Relaxed structures: MoS2 on WSTe

In the stack, the two sheets are strained by up to about 3% to share a cell.

The stack (Mo13S38Te12W12), relaxed in r2SCAN+rVV10:
75
Lattice="11.5247 0 0 -5.7624 9.9807 0 0 0 24.1037" pbc="T T F"
S 1.921 0 6.99
S 7.683 0 6.991
S -0.96 1.663 6.991
S 4.802 1.664 6.991
S 1.921 3.327 6.991
S 7.683 3.327 6.991
S -0.96 4.99 6.991
S 4.802 4.99 6.991
S -3.841 6.654 6.991
S 1.921 6.654 6.991
S -0.96 8.317 6.991
S 4.802 8.317 6.991
W -0.001 0 8.474
W 5.762 0.001 8.476
W 2.881 1.665 8.475
W 8.643 1.663 8.476
W -0.001 3.327 8.476
W 5.763 3.327 8.476
W -2.88 4.99 8.476
W 2.881 4.99 8.476
W 0 6.654 8.477
W 5.763 6.653 8.475
W -2.88 8.318 8.475
W 2.88 8.316 8.476
Te 1.92 0.003 10.376
Te 4.802 1.666 10.383
Te 10.56 1.662 10.38
Te 1.918 3.328 10.382
Te 7.683 3.326 10.384
Te -0.961 4.991 10.383
Te 4.805 4.988 10.382
Te -3.838 6.654 10.378
Te 1.922 6.652 10.383
Te -0.959 8.321 10.381
Te 4.803 8.314 10.377
Te 1.92 9.98 10.383
S 5.187 0.422 13.997
S 8.29 1.196 13.997
S -0.129 1.963 14.001
S 2.972 2.728 13.998
S 6.071 3.497 13.996
S -2.35 4.265 13.997
S 0.754 5.033 13.997
S 3.854 5.801 13.998
S 6.954 6.567 14.003
S -1.464 7.333 14
S 1.639 8.103 13.998
S 4.742 8.875 14.005
S -3.678 9.636 14.007
Mo 0.31 0.171 15.55
Mo 3.414 0.937 15.548
Mo 6.516 1.705 15.546
Mo 9.619 2.474 15.547
Mo 1.198 3.242 15.548
Mo 4.299 4.009 15.547
Mo 7.402 4.776 15.547
Mo -1.02 5.544 15.548
Mo 2.083 6.312 15.548
Mo 5.185 7.08 15.549
Mo -3.237 7.846 15.549
Mo -0.133 8.614 15.548
Mo 2.969 9.384 15.548
S 5.186 0.426 17.096
S 8.289 1.193 17.096
S -0.134 1.962 17.096
S 2.969 2.729 17.096
S 6.073 3.497 17.095
S -2.349 4.265 17.096
S 0.753 5.033 17.096
S 3.856 5.801 17.097
S 6.959 6.568 17.097
S -1.463 7.335 17.097
S 1.639 8.103 17.096
S 4.742 8.871 17.097
S -3.681 9.639 17.097
